Relaxed surfaces of InGaO3 (P63/mmc)

Miller indices refer to the conventional cell with roughly a = 3.3 Å, c = 12.0 Å. A slab's termination, or an adsorbate's site, needn't be the most stable one. Unless it was free, the lattice is the bulk crystal's, which may come from another functional.

A (10-10) slab (8 Ga, 8 In and 24 O atoms), relaxed in r2SCAN+rVV10:
40
Lattice="3.3132 0 0 0 12.0132 0 0 0 24.8607" pbc="T T F"
O 0 7.203 7.084
O 0 10.817 7.084
Ga 0 9.01 7.46
O 1.657 3.003 8.106
In 1.657 6.21 8.111
In 1.657 11.809 8.111
O 1.657 9.01 8.354
O 0 0.898 8.924
Ga 0 3.003 8.86
O 0 5.109 8.924
O 1.657 7.082 10.117
O 1.657 10.938 10.117
Ga 1.657 9.01 10.271
O 0 3.003 10.827
In 0 0.033 10.979
In 0 5.973 10.979
O 0 9.01 11.164
Ga 1.657 3.003 11.773
O 1.657 1.05 11.91
O 1.657 4.956 11.91
O 0 7.057 12.951
O 0 10.963 12.951
Ga 0 9.01 13.088
O 1.657 3.003 13.697
In 1.657 6.04 13.881
In 1.657 11.98 13.881
O 1.657 9.01 14.034
Ga 0 3.003 14.59
O 0 1.075 14.743
O 0 4.932 14.743
O 1.657 6.904 15.937
O 1.657 11.116 15.937
Ga 1.657 9.01 16.001
O 0 3.003 16.506
In 0 0.204 16.75
In 0 5.803 16.75
O 0 9.01 16.755
Ga 1.657 3.003 17.401
O 1.657 1.196 17.777
O 1.657 4.81 17.777

A (10-12) slab (8 Ga, 8 In and 24 O atoms), relaxed in r2SCAN+rVV10:
40
Lattice="3.3132 0 0 0 13.3135 0 0 0 24.7392" pbc="T T F"
O 0 9.037 7.157
O 0 13.264 7.387
O 1.657 4.554 8.037
Ga 1.657 0.145 8.062
In 1.657 9.481 8.182
In 0 3.327 8.652
O 1.657 1.915 8.825
Ga 1.657 5.996 9.174
O 1.657 12.379 9.649
O 1.657 7.737 9.675
O 0 10.11 9.709
O 0 5.501 9.96
Ga 0 11.887 10.429
O 0 3.068 10.809
In 0 8.425 11.015
In 1.657 1.7 11.101
O 0 0.351 11.42
Ga 0 4.794 11.738
O 0 11.081 12.197
O 1.657 8.87 12.342
O 0 6.626 12.397
O 1.657 4.415 12.542
Ga 1.657 10.702 13.001
O 1.657 1.832 13.319
In 0 0.483 13.638
In 1.657 7.071 13.725
O 1.657 12.428 13.931
Ga 1.657 3.609 14.31
O 1.657 9.995 14.78
O 1.657 5.386 15.031
O 0 3.117 15.09
O 0 7.759 15.064
Ga 0 9.5 15.565
O 0 0.268 15.914
In 1.657 12.169 16.087
In 0 6.015 16.558
Ga 0 2.038 16.677
O 0 10.943 16.703
O 1.657 2.232 17.352
O 1.657 6.459 17.582

A (10-10) slab (12 Ga, 12 In and 36 O atoms), relaxed in r2SCAN+rVV10 with the first 20 atoms held:
60
Lattice="3.3132 0 0 0 12.0132 0 0 0 30.5993" pbc="T T F"
O 0 7.058 12.909
Ga 0 9.01 12.909
O 0 10.962 12.909
In 1.657 0 13.865
O 1.657 3.003 13.865
In 1.657 6.007 13.865
O 1.657 9.01 13.865
O 0 1.051 14.821
Ga 0 3.003 14.821
O 0 4.956 14.821
O 1.657 7.058 15.778
Ga 1.657 9.01 15.778
O 1.657 10.962 15.778
In 0 0 16.734
O 0 3.003 16.734
In 0 6.007 16.734
O 0 9.01 16.734
O 1.657 1.051 17.691
Ga 1.657 3.003 17.691
O 1.657 4.956 17.691
O 0 7.19 7.069
O 0 10.83 7.069
Ga 0 9.01 7.403
In 1.657 6.192 8.105
In 1.657 11.828 8.105
O 1.657 3.003 8.175
O 1.657 9.01 8.29
O 0 0.903 8.936
Ga 0 3.003 8.937
O 0 5.103 8.936
O 1.657 7.072 10.097
O 1.657 10.948 10.097
Ga 1.657 9.01 10.178
O 0 3.003 10.911
In 0 0.047 10.978
In 0 5.96 10.978
O 0 9.01 11.039
O 1.657 1.062 11.939
Ga 1.657 3.003 11.898
O 1.657 4.944 11.939
O 0 7.069 18.66
Ga 0 9.01 18.701
O 0 10.951 18.66
O 1.657 3.003 19.56
In 1.657 6.053 19.621
In 1.657 11.967 19.621
O 1.657 9.01 19.688
Ga 0 3.003 20.421
O 0 1.065 20.503
O 0 4.941 20.503
O 1.657 6.91 21.664
Ga 1.657 9.01 21.662
O 1.657 11.11 21.664
O 0 3.003 22.309
O 0 9.01 22.424
In 0 0.185 22.494
In 0 5.821 22.494
Ga 1.657 3.003 23.196
O 1.657 1.183 23.53
O 1.657 4.824 23.53
